Relaxed structures from a DFT study of the Σ29 (423)[11-2] symmetric tilt grain boundary in bcc Nb

They can include metastable forms and reference structures, such as a clean host or a free molecule. Learned potentials proposed many of the starting structures, and made any amorphous part.

One form of the boundary (Nb84), relaxed in r2SCAN:
84
Lattice="8.0917 0 0 1.3486 7.2625 0 0 0 25.9544" pbc="T T T"
Nb 1.049 5.552 0.034
Nb 6.502 0.787 0.295
Nb 5.117 3.258 0.581
Nb 3.703 5.748 0.838
Nb 1.055 1.087 1.253
Nb 7.87 3.559 1.575
Nb 6.483 6.015 1.758
Nb 3.745 1.269 2.007
Nb 2.319 3.772 2.674
Nb 9.089 6.395 2.906
Nb 6.49 1.616 3.075
Nb 5.068 3.978 3.267
Nb 3.674 6.424 3.345
Nb 1.135 1.59 4.315
Nb 7.969 4.001 4.462
Nb 6.65 6.37 4.476
Nb 3.898 1.573 4.6
Nb 5.571 3.57 5.834
Nb 4.24 6.139 5.774
Nb 6.888 1.104 5.873
Nb 1.5 5.977 5.938
Nb 2.725 3.48 6.31
Nb 4.341 0.909 7.113
Nb 7 5.62 7.182
Nb 8.322 3.17 7.344
Nb 1.544 0.782 7.606
Nb 4.244 5.41 8.198
Nb 5.69 2.907 8.44
Nb 7.055 0.402 8.654
Nb 1.592 5.187 8.897
Nb 2.9 2.721 9.266
Nb 4.312 0.192 9.675
Nb 7.057 4.92 9.902
Nb 8.396 2.431 10.196
Nb 2.935 7.227 10.497
Nb 4.29 4.714 10.852
Nb 5.699 2.199 11.153
Nb 8.402 6.947 11.44
Nb 1.598 4.468 11.75
Nb 2.942 1.98 12.068
Nb 5.681 6.72 12.33
Nb 7.065 4.203 12.674
Nb 8.391 1.711 13.011
Nb 2.938 6.476 13.272
Nb 4.323 4.004 13.558
Nb 5.737 1.515 13.816
Nb 8.385 6.175 14.23
Nb 1.57 3.704 14.553
Nb 2.957 1.248 14.735
Nb 5.696 5.993 14.985
Nb 7.121 3.491 15.651
Nb 0.351 0.867 15.883
Nb 2.95 5.646 16.052
Nb 4.372 3.284 16.244
Nb 5.766 0.839 16.322
Nb 8.305 5.672 17.292
Nb 1.471 3.262 17.439
Nb 2.791 0.892 17.453
Nb 5.542 5.689 17.577
Nb 5.201 1.124 18.751
Nb 3.869 3.692 18.811
Nb 2.553 6.158 18.85
Nb 7.94 1.286 18.916
Nb 6.715 3.782 19.288
Nb 5.099 6.354 20.09
Nb 2.44 1.643 20.159
Nb 1.119 4.092 20.321
Nb 7.897 6.481 20.584
Nb 5.196 1.853 21.175
Nb 3.75 4.355 21.417
Nb 2.385 6.86 21.631
Nb 7.848 2.075 21.874
Nb 6.541 4.541 22.243
Nb 5.128 7.071 22.652
Nb 2.384 2.343 22.879
Nb 1.045 4.832 23.173
Nb 6.505 0.036 23.474
Nb 5.15 2.549 23.83
Nb 3.742 5.064 24.13
Nb 1.038 0.315 24.417
Nb 7.842 2.794 24.728
Nb 6.498 5.282 25.045
Nb 3.76 0.543 25.307
Nb 2.375 3.06 25.651

One form of the boundary (Nb82), relaxed in r2SCAN:
82
Lattice="8.0917 0 0 1.3486 7.2625 0 0 0 25.3285" pbc="T T T"
Nb 3.798 0.46 0.257
Nb 2.454 2.982 0.605
Nb 1.155 5.467 0.915
Nb 6.548 0.698 1.183
Nb 5.156 3.205 1.421
Nb 3.75 5.726 1.858
Nb 1.112 0.966 2.168
Nb 7.928 3.473 2.409
Nb 6.543 5.936 2.655
Nb 3.743 1.128 2.908
Nb 2.414 3.797 3.552
Nb 6.542 1.457 3.845
Nb 9.237 6.309 3.758
Nb 5.156 3.958 3.966
Nb 3.787 6.308 5.062
Nb 1.167 1.552 5.172
Nb 7.979 3.983 5.195
Nb 3.925 1.722 5.31
Nb 6.588 6.407 5.306
Nb 5.513 3.748 6.512
Nb 6.834 1.156 6.579
Nb 1.422 6.018 6.677
Nb 2.72 3.613 6.967
Nb 4.199 0.908 7.695
Nb 6.988 5.679 7.879
Nb 8.284 3.193 8.009
Nb 1.498 0.755 8.208
Nb 4.154 5.556 8.556
Nb 5.579 3.015 9.068
Nb 6.985 0.481 9.28
Nb 1.584 5.232 9.519
Nb 2.866 2.786 9.846
Nb 4.216 0.247 10.233
Nb 6.963 4.997 10.51
Nb 8.326 2.504 10.798
Nb 2.887 7.26 11.091
Nb 4.238 4.783 11.415
Nb 5.621 2.282 11.727
Nb 8.323 7.036 12.042
Nb 1.545 4.515 12.34
Nb 2.902 2.038 12.632
Nb 5.642 6.803 12.921
Nb 6.986 4.28 13.269
Nb 8.286 1.795 13.579
Nb 2.892 6.564 13.847
Nb 4.284 4.057 14.086
Nb 5.691 1.536 14.522
Nb 8.328 6.297 14.832
Nb 1.513 3.79 15.074
Nb 2.898 1.326 15.319
Nb 5.697 6.135 15.573
Nb 7.026 3.465 16.216
Nb 0.203 0.953 16.423
Nb 2.898 5.806 16.509
Nb 4.284 3.305 16.63
Nb 5.654 0.954 17.726
Nb 8.273 5.71 17.837
Nb 1.462 3.28 17.859
Nb 2.852 0.856 17.971
Nb 5.516 5.541 17.974
Nb 3.927 3.514 19.176
Nb 2.606 6.106 19.243
Nb 8.018 1.245 19.342
Nb 6.72 3.649 19.631
Nb 5.241 6.355 20.359
Nb 2.452 1.583 20.544
Nb 1.156 4.07 20.673
Nb 7.942 6.507 20.872
Nb 5.286 1.706 21.22
Nb 3.861 4.247 21.733
Nb 2.456 6.782 21.944
Nb 7.856 2.03 22.184
Nb 6.574 4.477 22.51
Nb 5.224 7.016 22.898
Nb 2.477 2.265 23.174
Nb 1.114 4.759 23.463
Nb 6.554 0.002 23.755
Nb 5.202 2.479 24.079
Nb 3.819 4.98 24.391
Nb 1.117 0.226 24.706
Nb 7.896 2.748 25.004
Nb 6.538 5.225 25.296

One form of the boundary (Nb82), relaxed in r2SCAN:
82
Lattice="8.0917 0 0 1.3486 7.2625 0 0 0 25.338" pbc="T T T"
Nb 1.62 4.794 0.018
Nb 7.039 0.049 0.292
Nb 5.647 2.573 0.554
Nb 4.235 5.094 0.948
Nb 1.573 0.295 1.286
Nb 8.387 2.778 1.558
Nb 7.019 5.285 1.779
Nb 4.227 0.53 2.018
Nb 2.876 3.146 2.59
Nb 1.562 5.546 2.855
Nb 6.991 0.741 3.028
Nb 5.672 3.282 3.108
Nb 4.061 5.851 3.885
Nb 1.492 1.092 4.262
Nb 8.229 3.484 4.339
Nb 4.229 1.247 4.445
Nb 6.915 5.952 4.376
Nb 5.249 3.959 5.614
Nb 6.65 1.485 5.73
Nb 1.236 6.38 5.749
Nb 2.488 3.968 5.894
Nb 3.681 1.542 6.874
Nb 6.427 6.362 6.943
Nb 7.848 3.997 7.133
Nb 1.004 1.505 7.308
Nb 3.678 6.142 7.544
Nb 5.107 3.647 8.201
Nb 6.498 1.14 8.45
Nb 1.137 5.939 8.639
Nb 2.417 3.457 8.964
Nb 3.721 0.857 9.378
Nb 6.482 5.642 9.619
Nb 7.856 3.181 9.916
Nb 1.058 0.665 10.188
Nb 3.747 5.427 10.517
Nb 5.134 2.919 10.853
Nb 6.509 0.424 11.126
Nb 1.088 5.181 11.417
Nb 2.419 2.687 11.741
Nb 3.795 0.171 12.034
Nb 6.514 4.923 12.359
Nb 7.82 2.468 12.687
Nb 2.402 7.214 12.961
Nb 3.794 4.69 13.223
Nb 5.206 2.169 13.617
Nb 7.867 6.968 13.955
Nb 1.053 4.485 14.227
Nb 2.421 1.977 14.448
Nb 5.214 6.733 14.687
Nb 6.564 4.117 15.259
Nb 7.878 1.717 15.524
Nb 2.449 6.522 15.697
Nb 3.769 3.981 15.777
Nb 5.379 1.412 16.554
Nb 7.949 6.171 16.931
Nb 2.525 1.311 17.045
Nb 1.211 3.778 17.008
Nb 5.211 6.015 17.114
Nb 4.191 3.304 18.283
Nb 8.204 0.882 18.418
Nb 2.79 5.777 18.399
Nb 6.952 3.295 18.563
Nb 5.76 5.72 19.543
Nb 3.013 0.901 19.612
Nb 1.592 3.266 19.802
Nb 8.436 5.758 19.977
Nb 5.762 1.12 20.213
Nb 4.333 3.616 20.87
Nb 2.942 6.122 21.119
Nb 8.303 1.323 21.308
Nb 7.023 3.806 21.633
Nb 5.72 6.406 22.047
Nb 2.959 1.621 22.288
Nb 1.584 4.081 22.585
Nb 8.383 6.598 22.857
Nb 5.693 1.836 23.186
Nb 4.306 4.344 23.522
Nb 2.931 6.838 23.795
Nb 8.352 2.082 24.086
Nb 7.021 4.575 24.41
Nb 5.645 7.092 24.703
Nb 2.926 2.339 25.028

One form of the boundary (Nb164), relaxed in r2SCAN:
164
Lattice="16.1834 0 0 1.3486 7.2625 0 0 0 25.3536" pbc="T T T"
Nb 11.905 0.683 0.11
Nb 3.785 0.81 0.498
Nb 10.502 3.164 0.46
Nb 2.498 3.345 0.821
Nb 9.176 5.65 0.783
Nb 6.553 0.897 1.144
Nb 1.224 5.838 1.063
Nb 14.682 1.036 1.195
Nb 13.25 3.441 1.377
Nb 5.16 3.43 1.49
Nb 11.812 5.85 1.568
Nb 9.161 1.142 1.999
Nb 3.806 6.189 2.209
Nb 1.158 1.455 2.422
Nb 7.929 3.613 2.36
Nb 15.964 3.89 2.506
Nb 6.59 6.198 2.595
Nb 14.568 6.261 2.559
Nb 11.816 1.421 2.705
Nb 10.471 3.814 3.484
Nb 3.754 1.462 3.694
Nb 9.139 6.386 3.657
Nb 6.539 1.619 3.878
Nb 14.633 1.575 3.872
Nb 2.478 3.983 3.874
Nb 5.219 4.156 3.905
Nb 17.373 6.44 3.888
Nb 13.21 3.963 4.046
Nb 11.848 6.445 4.057
Nb 9.263 1.542 5.021
Nb 8.001 3.927 5.219
Nb 14.896 6.079 5.222
Nb 6.605 6.371 5.208
Nb 12.083 1.358 5.297
Nb 16.218 3.595 5.289
Nb 1.358 1.201 5.419
Nb 3.903 6 5.711
Nb 5.347 3.406 6.311
Nb 12.369 5.868 6.446
Nb 6.848 0.998 6.509
Nb 15.006 0.841 6.598
Nb 13.712 3.311 6.562
Nb 9.564 5.849 6.571
Nb 1.485 5.63 6.779
Nb 2.729 3.19 7.015
Nb 10.816 3.301 7.006
Nb 4.032 0.766 7.316
Nb 12.41 0.679 7.801
Nb 6.832 5.529 7.75
Nb 8.228 3.058 7.924
Nb 15.087 5.373 7.912
Nb 16.408 2.865 8.098
Nb 9.604 0.613 8.185
Nb 1.499 0.396 8.337
Nb 4.13 5.243 8.629
Nb 5.526 2.769 8.908
Nb 12.329 5.185 8.87
Nb 6.939 0.286 9.163
Nb 13.725 2.658 9.174
Nb 15.065 0.153 9.413
Nb 9.625 5.061 9.445
Nb 1.533 4.906 9.663
Nb 2.846 2.439 9.897
Nb 10.95 2.531 9.876
Nb 4.209 0.021 10.138
Nb 6.956 4.826 10.386
Nb 13.716 7.211 10.379
Nb 8.327 2.318 10.679
Nb 15.053 4.672 10.677
Nb 16.359 2.159 10.96
Nb 10.999 7.079 11.053
Nb 2.841 6.945 11.187
Nb 4.225 4.517 11.379
Nb 12.345 4.498 11.522
Nb 5.638 2.069 11.608
Nb 13.688 1.924 11.935
Nb 8.353 6.835 11.884
Nb 16.34 6.69 12.245
Nb 9.653 4.345 12.268
Nb 1.482 4.196 12.449
Nb 2.867 1.761 12.627
Nb 10.994 1.786 12.633
Nb 5.627 6.579 12.787
Nb 7.03 4.099 13.137
Nb 13.747 6.452 13.175
Nb 8.356 1.613 13.46
Nb 15.034 3.918 13.498
Nb 16.308 1.424 13.74
Nb 10.979 6.365 13.821
Nb 2.85 6.227 13.872
Nb 4.282 3.822 14.054
Nb 5.72 1.413 14.244
Nb 12.372 3.833 14.167
Nb 8.371 6.12 14.675
Nb 13.726 1.073 14.886
Nb 9.603 3.65 15.037
Nb 16.375 5.808 15.098
Nb 2.964 1.002 15.236
Nb 1.568 3.372 15.183
Nb 10.942 1.064 15.272
Nb 5.716 5.841 15.382
Nb 7.061 3.449 16.16
Nb 8.393 0.877 16.334
Nb 13.778 5.8 16.371
Nb 2.899 5.688 16.548
Nb 0.159 0.823 16.565
Nb 12.313 3.107 16.582
Nb 15.054 3.28 16.551
Nb 10.993 5.643 16.555
Nb 5.684 0.818 16.734
Nb 4.322 3.3 16.723
Nb 8.269 5.72 17.697
Nb 10.927 0.892 17.885
Nb 2.636 1.183 17.899
Nb 9.531 3.335 17.896
Nb 1.314 3.668 17.966
Nb 5.449 5.904 17.974
Nb 16.174 6.062 18.096
Nb 13.629 1.263 18.388
Nb 12.185 3.857 18.988
Nb 5.163 1.394 19.123
Nb 7.968 1.414 19.248
Nb 3.82 3.952 19.239
Nb 10.684 6.265 19.186
Nb 2.526 6.421 19.275
Nb 16.047 1.632 19.456
Nb 6.716 3.962 19.683
Nb 14.803 4.072 19.692
Nb 13.5 6.497 19.993
Nb 10.7 1.734 20.427
Nb 5.122 6.583 20.478
Nb 2.445 1.89 20.589
Nb 9.304 4.204 20.601
Nb 1.124 4.398 20.775
Nb 7.928 6.65 20.861
Nb 16.033 6.867 21.013
Nb 13.402 2.02 21.306
Nb 5.203 2.077 21.547
Nb 12.006 4.494 21.585
Nb 10.593 6.977 21.84
Nb 3.807 4.604 21.85
Nb 7.907 2.202 22.122
Nb 2.467 7.11 22.089
Nb 15.999 2.356 22.34
Nb 6.582 4.732 22.553
Nb 14.686 4.824 22.574
Nb 13.323 7.242 22.815
Nb 3.816 0.051 23.056
Nb 10.576 2.437 23.063
Nb 2.479 2.591 23.354
Nb 9.205 4.944 23.355
Nb 1.173 5.103 23.637
Nb 6.533 0.183 23.73
Nb 14.691 0.318 23.864
Nb 13.307 2.745 24.056
Nb 5.187 2.765 24.199
Nb 11.894 5.194 24.285
Nb 9.179 0.427 24.561
Nb 3.844 5.338 24.612
Nb 1.192 0.573 24.921
Nb 7.879 2.917 24.945
Nb 16.05 3.066 25.125
Nb 6.538 5.477 25.31
Nb 14.665 5.502 25.304

One form of the boundary (Nb82), relaxed in r2SCAN:
82
Lattice="8.0917 0 0 1.3486 7.2625 0 0 0 25.3289" pbc="T T T"
Nb 6.962 5 0.281
Nb 4.215 0.248 0.557
Nb 2.865 2.788 0.944
Nb 1.583 5.234 1.271
Nb 6.984 0.482 1.511
Nb 5.578 3.017 1.722
Nb 4.153 5.557 2.234
Nb 1.496 0.757 2.583
Nb 8.283 3.194 2.781
Nb 6.988 5.68 2.911
Nb 4.198 0.908 3.095
Nb 2.719 3.613 3.824
Nb 1.421 6.018 4.113
Nb 6.832 1.156 4.212
Nb 5.511 3.747 4.279
Nb 3.923 1.717 5.482
Nb 6.587 6.404 5.484
Nb 1.166 1.551 5.619
Nb 7.978 3.981 5.595
Nb 3.786 6.306 5.734
Nb 5.156 3.953 6.824
Nb 6.542 1.452 6.945
Nb 9.238 6.305 7.033
Nb 2.415 3.793 7.239
Nb 3.744 1.124 7.883
Nb 6.543 5.932 8.136
Nb 7.928 3.469 8.381
Nb 1.113 0.961 8.623
Nb 3.751 5.722 8.933
Nb 5.157 3.202 9.369
Nb 6.549 0.695 9.608
Nb 1.155 5.463 9.876
Nb 2.455 2.978 10.187
Nb 3.799 0.456 10.534
Nb 6.539 5.222 10.823
Nb 7.896 2.744 11.115
Nb 1.117 0.223 11.413
Nb 3.82 4.977 11.728
Nb 5.204 2.477 12.04
Nb 6.554 0 12.365
Nb 1.115 4.756 12.657
Nb 2.478 2.263 12.945
Nb 5.225 7.014 13.221
Nb 6.575 4.475 13.609
Nb 7.857 2.028 13.936
Nb 2.457 6.78 14.175
Nb 3.863 4.246 14.386
Nb 5.288 1.706 14.898
Nb 7.944 6.506 15.247
Nb 1.157 4.069 15.446
Nb 2.453 1.583 15.575
Nb 5.242 6.355 15.759
Nb 6.722 3.649 16.488
Nb 8.019 1.244 16.778
Nb 3.93 3.515 16.943
Nb 2.608 6.106 16.876
Nb 2.853 0.859 18.149
Nb 5.517 5.545 18.146
Nb 1.463 3.281 18.26
Nb 8.275 5.711 18.284
Nb 5.654 0.957 18.398
Nb 4.284 3.309 19.488
Nb 2.898 5.81 19.61
Nb 0.202 0.957 19.697
Nb 7.026 3.47 19.904
Nb 5.696 6.139 20.548
Nb 2.897 1.33 20.8
Nb 1.512 3.794 21.045
Nb 8.328 6.302 21.287
Nb 5.69 1.541 21.598
Nb 4.284 4.061 22.034
Nb 2.891 6.568 22.272
Nb 8.285 1.8 22.54
Nb 6.986 4.284 22.851
Nb 5.641 6.806 23.199
Nb 2.901 2.041 23.487
Nb 1.544 4.518 23.78
Nb 8.323 7.04 24.078
Nb 5.62 2.285 24.393
Nb 4.237 4.786 24.704
Nb 1.537 0 25.029
Nb 8.325 2.506 25.321

The cleaved cell (Nb84), relaxed in r2SCAN:
84
Lattice="8.0917 0 0 1.3486 7.2625 0 0 0 38.9544" pbc="T T F"
Nb 4.2 5.981 7.012
Nb 5.558 3.617 7.216
Nb 7.002 1.153 7.596
Nb 1.662 5.794 7.706
Nb 2.977 3.363 7.926
Nb 4.323 0.868 8.278
Nb 6.975 5.668 8.541
Nb 8.337 3.189 8.848
Nb 1.638 0.644 9.066
Nb 4.291 5.382 9.55
Nb 5.635 2.908 9.796
Nb 7.011 0.411 10.084
Nb 1.61 5.147 10.369
Nb 2.923 2.643 10.7
Nb 4.282 0.159 11.015
Nb 7.025 4.908 11.296
Nb 8.376 2.411 11.614
Nb 2.951 7.184 11.912
Nb 4.303 4.674 12.233
Nb 5.681 2.189 12.532
Nb 8.359 6.954 12.809
Nb 1.58 4.455 13.138
Nb 2.936 1.948 13.471
Nb 5.662 6.696 13.724
Nb 7.044 4.204 14.073
Nb 8.37 1.703 14.385
Nb 2.924 6.448 14.649
Nb 4.305 3.974 14.968
Nb 5.716 1.488 15.219
Nb 8.362 6.153 15.63
Nb 1.547 3.676 15.942
Nb 2.928 1.215 16.13
Nb 5.665 5.963 16.392
Nb 7.094 3.463 17.051
Nb 0.323 0.84 17.277
Nb 2.918 5.62 17.439
Nb 4.338 3.257 17.637
Nb 5.735 0.808 17.715
Nb 8.273 5.648 18.691
Nb 2.76 0.865 18.846
Nb 1.441 3.24 18.833
Nb 5.506 5.657 18.976
Nb 5.173 1.11 20.14
Nb 3.836 3.669 20.209
Nb 2.529 6.144 20.244
Nb 7.92 1.275 20.313
Nb 6.698 3.772 20.689
Nb 5.086 6.341 21.482
Nb 2.425 1.625 21.564
Nb 1.106 4.088 21.724
Nb 7.892 6.483 21.988
Nb 5.194 1.836 22.557
Nb 3.746 4.343 22.807
Nb 2.383 6.852 23.031
Nb 7.853 2.076 23.283
Nb 6.546 4.532 23.626
Nb 5.13 7.057 24.032
Nb 2.397 2.335 24.301
Nb 1.059 4.854 24.592
Nb 6.51 0.059 24.881
Nb 5.161 2.562 25.219
Nb 3.78 5.08 25.516
Nb 1.064 0.33 25.844
Nb 7.834 2.843 26.135
Nb 6.503 5.321 26.437
Nb 3.791 0.552 26.723
Nb 2.442 3.083 27.026
Nb 1.115 5.569 27.353
Nb 6.52 0.795 27.646
Nb 5.125 3.307 27.942
Nb 3.77 5.8 28.264
Nb 1.112 1.044 28.58
Nb 7.854 3.565 28.869
Nb 6.479 6.058 29.167
Nb 3.793 1.274 29.401
Nb 2.482 3.793 29.891
Nb 9.18 6.343 30.111
Nb 6.473 1.566 30.413
Nb 5.173 4.019 30.683
Nb 3.824 6.518 31.029
Nb 1.162 1.684 31.245
Nb 7.862 4.301 31.363
Nb 6.406 6.775 31.734
Nb 3.704 1.877 31.942

The cleaved cell (Nb84), relaxed in r2SCAN:
84
Lattice="8.0917 0 0 1.3486 7.2625 0 0 0 38.9544" pbc="T T F"
Nb 6.922 6.249 6.81
Nb 4.302 5.872 7.462
Nb 5.65 3.445 7.703
Nb 7.061 0.778 7.965
Nb 1.606 5.48 8.229
Nb 2.962 3.1 8.434
Nb 4.33 0.681 8.81
Nb 6.991 5.386 9.189
Nb 8.364 2.854 9.355
Nb 1.609 0.364 9.62
Nb 4.289 5.142 10.019
Nb 5.651 2.637 10.284
Nb 7.045 0.118 10.61
Nb 1.638 4.868 10.892
Nb 2.939 2.373 11.188
Nb 5.644 7.162 11.565
Nb 7.031 4.623 11.817
Nb 8.371 2.128 12.142
Nb 2.939 6.894 12.454
Nb 4.311 4.404 12.739
Nb 5.709 1.917 13.039
Nb 8.389 6.654 13.375
Nb 1.589 4.159 13.666
Nb 2.955 1.676 13.95
Nb 5.699 6.423 14.202
Nb 7.087 3.904 14.654
Nb 0.282 1.401 14.934
Nb 2.917 6.155 15.166
Nb 4.3 3.69 15.447
Nb 5.735 1.233 15.702
Nb 8.412 5.823 16.322
Nb 1.603 3.296 16.515
Nb 2.946 0.889 16.632
Nb 5.679 5.684 16.768
Nb 7.027 3.319 17.799
Nb 0.214 0.788 17.909
Nb 2.828 5.616 17.945
Nb 5.555 0.671 18.129
Nb 4.228 3.212 18.111
Nb 5.233 5.863 19.307
Nb 2.566 1.193 19.356
Nb 1.245 3.588 19.427
Nb 8.023 5.969 19.675
Nb 5.122 1.427 20.524
Nb 3.715 3.933 20.677
Nb 2.446 6.424 20.776
Nb 7.853 1.572 20.911
Nb 6.57 4.026 21.274
Nb 5.136 6.58 21.866
Nb 2.383 1.869 22.066
Nb 1.042 4.372 22.283
Nb 7.868 6.804 22.594
Nb 5.167 2.099 23.02
Nb 3.761 4.623 23.294
Nb 2.392 7.122 23.573
Nb 7.836 2.358 23.833
Nb 6.511 4.827 24.167
Nb 3.776 0.077 24.519
Nb 2.4 2.623 24.82
Nb 1.061 5.146 25.121
Nb 6.489 0.354 25.416
Nb 5.142 2.847 25.708
Nb 3.775 5.352 26.038
Nb 1.07 0.619 26.345
Nb 7.83 3.123 26.645
Nb 6.483 5.598 26.958
Nb 3.787 0.845 27.232
Nb 2.447 3.332 27.553
Nb 1.104 5.853 27.866
Nb 6.462 1.093 28.161
Nb 5.103 3.565 28.477
Nb 3.79 6.071 28.787
Nb 1.098 1.343 29.077
Nb 7.815 3.839 29.386
Nb 6.472 6.31 29.621
Nb 3.812 1.564 30.098
Nb 2.418 4.109 30.314
Nb 9.157 6.608 30.625
Nb 6.502 1.804 30.893
Nb 5.146 4.292 31.239
Nb 3.838 6.715 31.453
Nb 1.099 2.077 31.577
Nb 7.74 4.548 31.958
Nb 6.402 6.912 32.145
